Relaxed crystal structures

Cu2HgGeTe4 (I-42m), relaxed in HSE06+D3:
{"group": "I-42m", "cell": {"a": 6.084, "c": 11.803}, "sites": [["Cu", "4d", 0, 0.5, 0.25], ["Hg", "2a", 0, 0, 0], ["Ge", "2b", 0, 0, 0.5], ["Te", "8i", 0.235, 0.235, 0.3638]]}

Hg3ZnTe4 (I-42m), relaxed in HSE06+D3:
{"group": "I-42m", "cell": {"a": 6.339, "c": 12.653}, "sites": [["Hg", "2a", 0, 0, 0], ["Hg", "4d", 0, 0.5, 0.25], ["Zn", "2b", 0, 0, 0.5], ["Te", "8i", 0.2382, 0.2382, 0.3801]]}

CuCdAlTe3 (Cm), relaxed in HSE06+D3:
{"group": "Cm", "cell": {"a": 14.303, "b": 4.297, "c": 6.152, "beta": 115.34}, "sites": [["Cu", "2a", 0, 0, 0], ["Cd", "2a", 0.3318, 0, 0.3165], ["Al", "2a", 0.6597, 0, 0.6348], ["Te", "2a", 0.1521, 0, 0.8794], ["Te", "2a", 0.5044, 0, 0.2232], ["Te", "2a", 0.8337, 0, 0.6042]]}

Ag2BeSiTe4 (I-4), relaxed in HSE06+D3:
{"group": "I-4", "cell": {"a": 6.165, "c": 11.166}, "sites": [["Ag", "2a", 0, 0, 0], ["Ag", "2c", 0, 0.5, 0.25], ["Be", "2b", 0, 0, 0.5], ["Si", "2d", 0, 0.5, 0.75], ["Te", "8g", 0.2098, 0.2446, 0.6201]]}

Hg3ZnTe4 (P-43m), relaxed in HSE06+D3:
{"group": "P-43m", "cell": {"a": 6.34}, "sites": [["Zn", "1a", 0, 0, 0], ["Hg", "3c", 0, 0.5, 0.5], ["Te", "4e", 0.2398, 0.2398, 0.2398]]}
